Relaxed structures from a DFT study of gaseous Zn(dmae); name: (2-dimethylaminoethoxo)zinc

They can include metastable forms and fragments. An ion may have rearranged or come apart. Learned potentials proposed many of the starting structures.

The neutral form of Zn(dmae) (4 C, 10 H, 1 N, 1 O and 1 Zn atoms, doublet), relaxed in ωB97X-D3(BJ):
17
pbc="F F F"
Zn -0.214 -2.193 -0.688
O -1.26 -1.141 -1.839
C -1.237 0.218 -1.546
C 0.051 0.63 -0.818
N 0.337 -0.282 0.308
C -0.601 -0.089 1.418
C 1.72 -0.163 0.769
H -1.292 0.827 -2.471
H -2.115 0.521 -0.935
H 0.003 1.679 -0.465
H 0.895 0.544 -1.521
H -0.517 0.93 1.842
H -1.632 -0.242 1.072
H -0.387 -0.821 2.211
H 1.91 -0.901 1.563
H 1.93 0.848 1.165
H 2.408 -0.365 -0.064

The cation of Zn(dmae) (4 C, 10 H, 1 N, 1 O and 1 Zn atoms, charge +1, singlet), relaxed in ωB97X-D3(BJ):
17
pbc="F F F"
Zn 0.533 1.487 1.348
O 2.209 0.886 1.08
C 2.009 -0.219 0.205
C 0.75 -0.074 -0.681
N -0.48 0.287 0.115
C -0.996 -0.894 0.857
C -1.536 0.85 -0.759
H 1.968 -1.162 0.78
H 2.87 -0.293 -0.48
H 0.554 -1.001 -1.243
H 0.909 0.744 -1.401
H -1.312 -1.671 0.143
H -0.21 -1.308 1.504
H -1.859 -0.599 1.47
H -2.41 1.123 -0.151
H -1.84 0.102 -1.508
H -1.158 1.741 -1.279

The anion of Zn(dmae) (4 C, 10 H, 1 N, 1 O and 1 Zn atoms, charge -1, singlet), relaxed in ωB97X-D3(BJ):
17
pbc="F F F"
Zn 1.938 3.64 0.039
O 1.408 1.807 -0.617
C 0.131 1.512 -1.046
C -0.656 0.559 -0.13
N -0.213 -0.837 -0.159
C -1.16 -1.699 0.516
C 1.122 -1.009 0.4
H -0.513 2.425 -1.138
H 0.129 1.046 -2.062
H -1.714 0.564 -0.454
H -0.624 0.963 0.908
H -1.275 -1.451 1.599
H -2.153 -1.621 0.044
H -0.829 -2.75 0.448
H 1.463 -2.045 0.227
H 1.14 -0.815 1.497
H 1.808 -0.293 -0.071
